Relaxed point defects in RbZnP (P63/mmc)

Each is one defect in a periodic cell, named by the atoms that it adds and removes. Nearby atoms may have rearranged, and its site needn't be the most stable one. Unless it was free, the lattice is the bulk crystal's, which may come from another functional.

Rb in place of one P atom (P17Rb19Zn18, charge +2), loosely relaxed in r2SCAN+rVV10:
54
Lattice="0 0 10.738 12.2026 0 0 6.1013 10.5678 0" pbc="T T T"
Rb 12.076 1.773 1.957
P 4.197 2.51 2.634
P 8.024 2.522 2.637
P 6.113 5.956 2.645
P 14.248 5.968 2.647
Zn 6.107 1.203 2.662
Zn 4.067 4.857 2.686
Zn 8.167 4.878 2.692
P 10.198 5.963 2.655
Zn 6.122 8.255 2.722
Zn 10.206 8.274 2.675
Zn 14.197 8.268 2.686
P 8.147 9.404 2.685
P 16.269 9.365 2.71
P 12.206 9.465 2.711
Zn 9.364 0.828 2.798
Zn 2.694 0.94 2.796
Zn 12.231 4.862 2.832
Rb 2.097 3.544 5.399
Rb 10.132 3.526 5.401
Rb 6.106 3.569 5.386
Rb 8.182 7.048 5.379
Rb 12.21 7.026 5.402
Rb 16.241 7.037 5.379
Rb 12.203 0.024 5.455
Rb 14.146 10.526 5.546
Rb 10.245 10.55 5.505
P 6.108 8.191 7.893
P 4.073 4.705 8.025
P 8.142 4.705 8.013
Zn 6.107 5.863 7.997
Zn 10.186 5.874 8.026
Zn 14.231 5.865 8.035
P 10.179 8.212 8.041
Zn 8.157 9.382 8
Zn 16.261 9.376 8.014
P 2.04 1.17 8.121
P 6.102 1.181 8.074
P 10.175 1.169 8.142
Zn 4.074 2.36 8.06
Zn 8.135 2.357 8.062
Zn 12.209 2.35 8.117
P 12.205 4.687 8.081
P 14.236 8.204 8.053
Zn 12.205 9.382 8.074
Rb 6.122 10.174 10.456
Rb 10.031 3.665 10.647
Rb 14.169 10.532 10.631
Rb 2.157 3.631 10.675
Rb 6.106 3.589 10.674
Rb 12.208 7.034 10.731
Rb 8.156 7.059 10.666
Rb 16.262 7.056 10.67
Rb 10.228 10.548 10.653

Rb in place of one P atom (P17Rb19Zn18, charge +4), relaxed in r2SCAN+rVV10:
54
Lattice="0 0 10.738 12.2026 0 0 6.1013 10.5678 0" pbc="T T T"
Zn 2.817 0.742 2.688
Zn 9.375 0.733 2.683
Zn 6.096 1.119 2.692
Rb 12.186 2.257 2.678
P 4.165 2.438 2.69
P 8.036 2.433 2.691
Zn 4.141 4.74 2.684
Zn 8.067 4.736 2.685
Zn 12.205 5.536 2.684
P 6.105 5.896 2.683
P 10.057 5.893 2.68
P 14.352 5.897 2.685
Zn 6.103 8.176 2.682
Zn 10.214 8.224 2.682
Zn 14.191 8.226 2.68
P 8.122 9.289 2.683
P 16.286 9.288 2.68
P 12.203 9.388 2.684
Rb 6.103 3.536 5.464
Rb 2.146 3.59 5.523
Rb 10.062 3.593 5.526
Rb 4.076 7.047 5.459
Rb 8.135 7.045 5.458
Rb 12.207 7.119 5.546
Rb 6.107 10.434 5.54
Rb 10.24 10.531 5.555
Rb 14.171 10.529 5.555
P 2.038 1.183 8.056
P 6.105 1.185 8.054
P 10.175 1.183 8.053
Zn 4.083 2.359 8.055
Zn 8.128 2.357 8.052
Zn 12.208 2.357 8.055
P 4.08 4.707 8.053
P 8.131 4.706 8.053
P 12.208 4.702 8.054
Zn 6.106 5.879 8.052
Zn 10.166 5.882 8.053
Zn 14.249 5.884 8.053
P 6.105 8.217 8.051
P 10.166 8.22 8.052
P 14.246 8.221 8.054
Zn 8.143 9.393 8.053
Zn 12.205 9.398 8.053
Zn 16.269 9.393 8.052
Rb 6.104 3.534 10.645
Rb 2.148 3.593 10.585
Rb 10.057 3.591 10.581
Rb 4.075 7.046 10.646
Rb 8.132 7.046 10.646
Rb 12.203 7.118 10.56
Rb 6.103 10.43 10.564
Rb 10.237 10.529 10.555
Rb 14.167 10.53 10.551

Rb in place of one P atom (P17Rb19Zn18, charge -2), loosely relaxed in r2SCAN+rVV10:
54
Lattice="0 0 10.738 12.2026 0 0 6.1013 10.5678 0" pbc="T T T"
Rb 14.176 3.581 0.023
Rb 8.137 7.145 0.047
Rb 12.201 7.059 0.05
Rb 6.064 3.471 0.083
Rb 16.275 7.119 0.053
Zn 2.562 0.963 1.93
Zn 9.801 1.104 1.973
P 6.087 5.931 2.625
P 10.148 5.989 2.59
P 14.23 5.99 2.568
P 12.191 9.478 2.635
Zn 4.039 4.788 2.698
Zn 8.127 4.786 2.656
Zn 6.091 8.261 2.71
Zn 10.13 8.311 2.696
Zn 14.273 8.314 2.708
Zn 6.076 1.278 2.786
P 4.071 2.464 2.928
P 8.089 2.454 2.862
Zn 12.188 4.821 2.923
P 8.103 9.431 2.937
P 16.279 9.465 2.888
Rb 12.35 1.661 3.396
Rb 4.058 0.043 5.321
Rb 8.129 0.058 5.298
Rb 12.214 7.045 5.313
Rb 2.134 3.64 5.428
Rb 10.048 3.608 5.397
Rb 6.114 3.663 5.41
Rb 4.072 6.965 5.369
Rb 8.164 6.951 5.373
Rb 6.036 10.163 5.632
P 2.026 1.158 7.912
P 6.108 1.185 7.957
P 10.168 1.164 7.95
Zn 4.056 2.343 8.028
Zn 8.14 2.348 8.038
Zn 12.199 2.336 7.966
P 12.2 4.691 8.033
P 10.176 8.203 7.976
P 14.235 8.2 7.995
Zn 12.212 9.381 7.951
P 4.065 4.689 8.145
P 8.137 4.693 8.149
Zn 6.103 5.842 8.148
Zn 10.178 5.869 8.077
Zn 14.227 5.863 8.086
Zn 8.143 9.371 8.056
Zn 16.247 9.374 8.086
P 6.094 8.168 8.162
Rb 10.409 10.435 10.514
Rb 14.1 10.478 10.598
Rb 10.199 3.654 10.734
Rb 6.13 10.496 10.674

Rb in place of one P atom (P17Rb19Zn18, charge +3, atomic moments summing to 0.5 μB), relaxed in r2SCAN+rVV10:
54
Lattice="0 0 10.738 12.2026 0 0 6.1013 10.5678 0" pbc="T T T"
Rb 12.149 1.839 2.557
Zn 2.831 0.805 2.686
Zn 9.309 0.76 2.691
Zn 6.104 1.181 2.663
P 4.184 2.494 2.668
P 8.026 2.497 2.655
Zn 4.086 4.823 2.667
Zn 8.13 4.83 2.668
Zn 12.207 5.113 2.715
P 6.107 5.925 2.665
P 10.131 5.963 2.665
P 14.284 5.954 2.659
Zn 6.104 8.214 2.67
Zn 10.212 8.271 2.669
Zn 14.186 8.257 2.666
P 8.127 9.348 2.669
P 16.271 9.331 2.679
P 12.205 9.448 2.678
Rb 2.114 3.587 5.442
Rb 6.108 3.559 5.425
Rb 10.091 3.587 5.45
Rb 16.259 7.046 5.418
Rb 8.153 7.05 5.42
Rb 12.208 7.073 5.445
Rb 6.106 10.452 5.542
Rb 10.249 10.536 5.527
Rb 14.159 10.528 5.543
P 6.106 1.186 8.042
Zn 4.081 2.365 8.033
Zn 8.135 2.362 8.037
Zn 12.21 2.358 8.047
P 4.075 4.708 8.029
P 8.138 4.707 8.034
P 12.208 4.696 8.046
Zn 6.107 5.873 8.027
Zn 10.178 5.876 8.034
Zn 14.238 5.874 8.035
P 6.107 8.21 8.016
P 10.176 8.213 8.037
P 14.236 8.211 8.041
Zn 8.155 9.389 8.027
Zn 12.204 9.388 8.041
Zn 16.26 9.383 8.03
P 2.042 1.181 8.051
P 10.175 1.178 8.052
Rb 6.103 10.393 10.51
Rb 14.16 10.53 10.547
Rb 2.128 3.599 10.629
Rb 6.101 3.563 10.645
Rb 10.078 3.607 10.621
Rb 16.265 7.049 10.647
Rb 8.144 7.053 10.648
Rb 12.203 7.068 10.644
Rb 10.243 10.537 10.558

Rb in place of one P atom (P17Rb19Zn18, charge +1, atomic moments summing to 0.5 μB), loosely relaxed in r2SCAN+rVV10:
54
Lattice="0 0 10.738 12.2026 0 0 6.1013 10.5678 0" pbc="T T T"
Rb 12.199 7.026 0.01
Rb 12.199 1.695 2.016
P 4.142 2.489 2.481
P 8.153 9.448 2.543
Zn 6.071 1.225 2.64
Zn 10.173 8.293 2.648
P 8.021 2.516 2.685
Zn 4.068 4.819 2.66
Zn 12.217 4.826 2.662
Zn 8.169 4.883 2.708
P 6.108 5.951 2.659
P 10.195 5.984 2.716
P 14.25 5.97 2.674
Zn 6.178 8.258 2.703
Zn 14.207 8.275 2.691
P 16.289 9.372 2.688
P 12.208 9.472 2.712
Zn 9.399 0.844 2.791
Zn 2.598 1.012 3.188
Rb 0.03 0.008 5.432
Rb 6.047 3.548 5.353
Rb 10.171 3.529 5.357
Rb 2.076 3.594 5.375
Rb 12.21 7.02 5.364
Rb 16.258 7.047 5.356
Rb 8.175 7.087 5.367
Rb 10.295 10.477 5.545
Rb 14.146 10.537 5.528
P 6.115 8.187 7.906
Zn 8.138 2.359 8.04
P 4.071 4.701 8.023
P 8.141 4.701 7.979
Zn 6.103 5.858 7.985
Zn 10.184 5.864 8.023
Zn 14.231 5.868 8.031
Zn 8.167 9.38 8.018
Zn 16.267 9.371 7.994
P 2.034 1.167 8.132
P 6.103 1.183 8.09
P 10.172 1.166 8.116
Zn 4.065 2.353 8.069
Zn 12.208 2.351 8.096
P 12.205 4.689 8.061
P 10.181 8.2 8.083
P 14.236 8.208 8.054
Zn 12.201 9.381 8.096
Rb 6.104 10.17 10.445
Rb 14.162 10.538 10.642
Rb 4.073 0.031 10.727
Rb 2.139 3.64 10.672
Rb 6.141 3.607 10.674
Rb 10.039 3.642 10.688
Rb 8.16 7.027 10.682
Rb 16.265 7.047 10.69

Rb in place of one P atom (P17Rb19Zn18, charge -1, atomic moments summing to 0.5 μB), loosely relaxed in r2SCAN+rVV10:
54
Lattice="0 0 10.738 12.2026 0 0 6.1013 10.5678 0" pbc="T T T"
Rb 10.168 3.584 0.002
Rb 14.177 3.582 0.002
Rb 12.194 7.038 0.025
Rb 8.126 7.145 0.023
Rb 5.978 3.468 0.068
Rb 16.259 7.097 0.052
Zn 2.669 0.907 1.785
Zn 9.898 1.162 2.346
Zn 8.099 4.774 2.636
P 6.067 5.926 2.65
P 10.119 5.959 2.581
P 14.21 5.958 2.617
P 12.161 9.455 2.635
P 8.025 2.431 2.73
Zn 4.033 4.766 2.712
Zn 6.101 8.256 2.713
Zn 10.11 8.275 2.677
Zn 14.214 8.297 2.702
Zn 6.011 1.243 2.757
Zn 12.14 4.826 2.813
P 16.256 9.453 2.795
P 8.104 9.412 2.908
P 4.037 2.456 2.988
Rb 12.759 1.771 3.527
Rb 4.037 0.018 5.32
Rb 8.102 0.049 5.315
Rb 12.182 7.034 5.314
Rb 6.136 3.636 5.405
Rb 10.033 3.58 5.359
Rb 4.064 7.021 5.376
Rb 8.14 6.954 5.372
Rb 14.361 3.773 5.506
Rb 5.967 10.172 5.611
P 2.014 1.165 7.86
P 6.109 1.186 7.944
P 10.171 8.191 7.939
Zn 12.216 9.384 7.945
P 10.163 1.173 7.984
Zn 4.052 2.339 8.017
Zn 12.197 2.348 7.965
Zn 8.132 2.354 8.048
P 14.232 8.214 8.026
Zn 8.145 9.38 8.019
P 4.068 4.699 8.15
P 8.128 4.693 8.142
P 12.192 4.698 8.05
Zn 6.1 5.855 8.145
Zn 10.165 5.862 8.062
Zn 14.225 5.878 8.106
Zn 16.245 9.387 8.093
P 6.092 8.186 8.16
Rb 10.498 10.332 10.452
Rb 8.104 0.026 10.682
Rb 6.122 10.546 10.69

Zn in place of one P atom (P17Rb18Zn19, charge +3), relaxed in r2SCAN+rVV10:
54
Lattice="0 0 10.738 12.2026 0 0 6.1013 10.5678 0" pbc="T T T"
Zn 2.444 0.926 2.674
Zn 9.744 0.918 2.66
Zn 6.101 1.144 2.666
P 4.11 2.392 2.674
P 8.092 2.397 2.667
Zn 12.234 2.445 2.687
Zn 4.099 4.713 2.664
Zn 8.093 4.716 2.665
Zn 12.199 5.157 2.67
P 6.097 5.853 2.673
P 10.093 5.896 2.678
P 14.301 5.896 2.676
Zn 6.102 8.144 2.667
Zn 10.217 8.26 2.667
Zn 14.191 8.257 2.664
P 8.101 9.308 2.68
P 16.304 9.309 2.669
P 12.204 9.404 2.674
Rb 6.106 3.52 5.43
Rb 4.075 7.039 5.438
Rb 8.13 7.032 5.443
Rb 10.115 3.546 5.46
Rb 2.091 3.551 5.459
Rb 12.205 7.092 5.48
Rb 6.096 10.504 5.457
Rb 10.214 10.544 5.485
Rb 14.199 10.544 5.486
P 2.036 1.178 8.036
P 6.104 1.178 8.044
Zn 4.075 2.352 8.037
Zn 8.134 2.351 8.046
Zn 12.206 2.352 8.04
P 4.073 4.699 8.033
P 12.206 4.698 8.039
Zn 6.105 5.874 8.041
Zn 10.17 5.875 8.043
Zn 14.242 5.877 8.038
P 6.104 8.22 8.047
P 10.167 8.219 8.048
P 14.243 8.22 8.048
Zn 8.138 9.395 8.041
Zn 12.204 9.395 8.045
Zn 16.273 9.394 8.047
P 10.174 1.178 8.051
P 8.136 4.697 8.05
Rb 2.088 3.55 10.624
Rb 10.12 3.552 10.629
Rb 4.07 7.033 10.648
Rb 8.128 7.038 10.649
Rb 12.201 7.087 10.608
Rb 6.107 10.506 10.633
Rb 10.205 10.544 10.602
Rb 14.192 10.543 10.598
Rb 6.096 3.522 10.651

Zn in place of one P atom (P17Rb18Zn19, charge -1), relaxed in r2SCAN+rVV10:
54
Lattice="0 0 10.738 12.2026 0 0 6.1013 10.5678 0" pbc="T T T"
Rb 12.206 7.019 0.028
Rb 6.099 10.491 0.008
Rb 10.154 10.566 0.001
Rb 14.255 10.563 0.01
Zn 2.112 1.23 2.504
Zn 10.085 1.195 2.578
P 4.135 2.344 2.634
P 8.061 2.337 2.65
Zn 12.18 2.27 2.619
P 10.161 5.841 2.586
P 14.26 5.853 2.599
Zn 6.098 1.151 2.662
Zn 4.09 4.682 2.655
Zn 8.119 4.677 2.655
P 6.105 5.877 2.682
Zn 6.097 8.223 2.718
Zn 10.15 8.201 2.692
Zn 14.245 8.197 2.694
P 12.194 9.358 2.685
P 8.138 9.396 2.786
P 16.249 9.372 2.773
Zn 12.23 4.744 2.985
Rb 4.064 0.027 5.323
Rb 8.138 0.021 5.322
Rb 12.19 0.085 5.311
Rb 6.102 3.523 5.34
Rb 2.135 3.512 5.36
Rb 10.071 3.51 5.355
Rb 4.062 7.023 5.353
Rb 8.142 7.025 5.361
Rb 12.195 7.036 5.379
P 2.039 1.179 8.027
P 6.105 1.178 8.041
P 10.17 1.18 8.041
Zn 4.072 2.353 8.043
Zn 8.137 2.352 8.046
Zn 12.206 2.355 8.039
Zn 6.106 5.881 8.034
Zn 14.236 5.875 8.047
P 6.103 8.228 8.005
P 10.171 8.226 8.05
P 14.241 8.224 8.042
Zn 8.138 9.406 8.019
Zn 12.206 9.398 8.041
Zn 16.273 9.407 8.021
P 4.078 4.706 8.056
P 8.136 4.704 8.06
P 12.203 4.701 8.054
Zn 10.174 5.876 8.061
Rb 6.108 3.528 10.729
Rb 10.166 3.522 10.731
Rb 2.059 3.554 10.714
Rb 4.087 7.076 10.732
Rb 8.116 7.07 10.734

Zn in place of one P atom (P17Rb18Zn19, charge -3), relaxed in r2SCAN+rVV10:
54
Lattice="0 0 10.738 12.2026 0 0 6.1013 10.5678 0" pbc="T T T"
Rb 2.063 3.507 0.042
Rb 6.106 3.543 0.018
Rb 8.162 7.017 0.028
Rb 4.094 7.071 0.009
Rb 4.058 0.028 0.053
Rb 8.177 0.024 0.063
Rb 10.143 3.52 0.072
Rb 12.186 6.996 0.053
Rb 6.101 10.566 0.07
P 14.263 5.9 2.569
P 8.16 9.354 2.572
Zn 2.042 1.182 2.698
Zn 6.102 1.189 2.684
Zn 10.169 1.189 2.72
P 4.109 2.342 2.674
P 8.092 2.34 2.701
Zn 12.206 2.351 2.685
Zn 4.068 4.69 2.664
Zn 8.134 4.688 2.713
Zn 12.203 4.722 2.65
P 6.101 5.866 2.683
Zn 6.102 8.217 2.672
Zn 10.151 8.207 2.708
Zn 14.263 8.206 2.66
P 12.205 9.379 2.682
P 10.14 5.902 2.827
P 16.249 9.361 2.763
Rb 4.031 0.024 5.307
Rb 8.149 0.019 5.315
Rb 2.047 3.527 5.296
Rb 6.099 3.542 5.346
Rb 10.16 3.5 5.33
Rb 12.222 6.995 5.311
Rb 16.246 7.026 5.333
Rb 6.105 10.541 5.306
Rb 8.105 7.078 5.359
P 2.037 1.174 8.035
Zn 4.062 2.355 8.043
P 8.142 4.707 8.044
Zn 6.103 5.878 8.044
Zn 16.276 9.402 8.04
P 6.105 1.185 8.055
P 10.172 1.173 8.076
Zn 12.205 2.348 8.065
Zn 8.145 2.354 8.05
P 4.069 4.706 8.057
P 12.205 4.695 8.051
Zn 10.176 5.872 8.053
Zn 14.233 5.87 8.051
P 6.104 8.222 8.056
P 10.174 8.227 8.05
P 14.237 8.226 8.054
Zn 8.134 9.404 8.075
Zn 12.205 9.399 8.053

Zn in place of one P atom (P17Rb18Zn19, charge +2, atomic moments summing to 0.5 μB), relaxed in r2SCAN+rVV10:
54
Lattice="0 0 10.738 12.2026 0 0 6.1013 10.5678 0" pbc="T T T"
Zn 2.288 1.069 2.658
Zn 6.103 1.127 2.659
Zn 9.927 1.066 2.693
Zn 12.199 2.205 2.663
P 4.13 2.359 2.673
P 8.076 2.356 2.678
Zn 4.115 4.685 2.668
Zn 8.083 4.681 2.665
Zn 12.205 5.086 2.664
P 6.1 5.876 2.673
P 10.102 5.864 2.672
P 14.3 5.871 2.677
Zn 6.093 8.193 2.66
Zn 10.187 8.241 2.659
Zn 14.215 8.24 2.659
P 8.111 9.359 2.676
P 12.199 9.371 2.672
P 16.28 9.356 2.672
Rb 2.075 3.541 5.401
Rb 6.105 3.517 5.405
Rb 10.127 3.541 5.407
Rb 4.075 7.043 5.404
Rb 8.128 7.038 5.405
Rb 12.206 7.09 5.443
Rb 6.097 10.518 5.423
Rb 10.196 10.559 5.422
Rb 14.213 10.556 5.427
P 2.036 1.182 8.038
P 6.104 1.179 8.045
Zn 4.074 2.355 8.039
Zn 8.136 2.353 8.047
Zn 12.207 2.357 8.041
P 4.072 4.702 8.037
P 12.206 4.701 8.044
Zn 6.105 5.876 8.042
Zn 10.17 5.878 8.044
Zn 14.243 5.879 8.039
P 6.105 8.224 8.045
P 10.168 8.224 8.042
P 14.244 8.224 8.047
Zn 8.141 9.401 8.04
Zn 12.207 9.402 8.04
Zn 16.271 9.4 8.046
P 10.174 1.182 8.052
P 8.138 4.7 8.053
Rb 12.202 7.091 10.644
Rb 2.078 3.543 10.685
Rb 6.1 3.516 10.684
Rb 10.129 3.537 10.687
Rb 4.071 7.038 10.684
Rb 8.127 7.043 10.686
Rb 6.102 10.519 10.667
Rb 10.195 10.556 10.662
Rb 14.214 10.559 10.669

Zn in place of one Rb atom (P18Rb17Zn19, charge +1), relaxed in r2SCAN+rVV10:
54
Lattice="0 0 10.738 12.2026 0 0 6.1013 10.5678 0" pbc="T T T"
Rb 10.236 3.421 0.076
Rb 14.173 3.423 0.075
Rb 6.103 3.498 0.101
Rb 12.205 7.024 0.067
Rb 8.105 7.123 0.077
Rb 16.303 7.122 0.075
Rb 10.074 10.526 0.077
Rb 14.336 10.526 0.076
Zn 1.999 1.125 2.695
Zn 10.2 1.124 2.697
Zn 6.097 1.154 2.674
P 4.053 2.319 2.694
P 8.145 2.316 2.693
Zn 4.062 4.67 2.667
Zn 8.128 4.668 2.667
Zn 12.197 4.667 2.712
P 10.163 5.844 2.683
P 14.231 5.845 2.687
P 6.096 5.853 2.684
Zn 6.098 8.223 2.698
Zn 10.165 8.191 2.713
Zn 14.231 8.192 2.713
P 12.198 9.373 2.696
P 12.201 2.33 2.776
P 8.139 9.361 2.785
P 16.258 9.358 2.786
Rb 4.098 -0.001 5.342
Rb 2.067 3.516 5.344
Rb 6.101 3.503 5.341
Rb 10.134 3.517 5.345
Rb 4.074 6.985 5.347
Rb 8.128 6.984 5.349
Rb 6.1 10.546 5.28
Rb 14.205 10.566 5.341
Rb 12.202 7.018 5.351
Zn 12.207 2.445 8.022
Zn 8.249 9.326 8.021
Zn 16.162 9.321 8.019
P 2.015 1.145 8.066
P 6.108 1.139 8.109
P 10.2 1.14 8.062
P 4.061 4.69 8.117
P 8.149 4.688 8.119
P 12.205 4.714 8.072
Zn 10.169 5.849 8.09
Zn 14.241 5.848 8.087
P 6.105 8.25 8.062
P 10.21 8.181 8.064
P 14.199 8.178 8.061
Zn 12.205 9.383 8.089
Zn 4.139 2.37 8.159
Zn 8.079 2.369 8.158
Zn 6.106 5.798 8.151
Zn 6.104 10.549 8.843
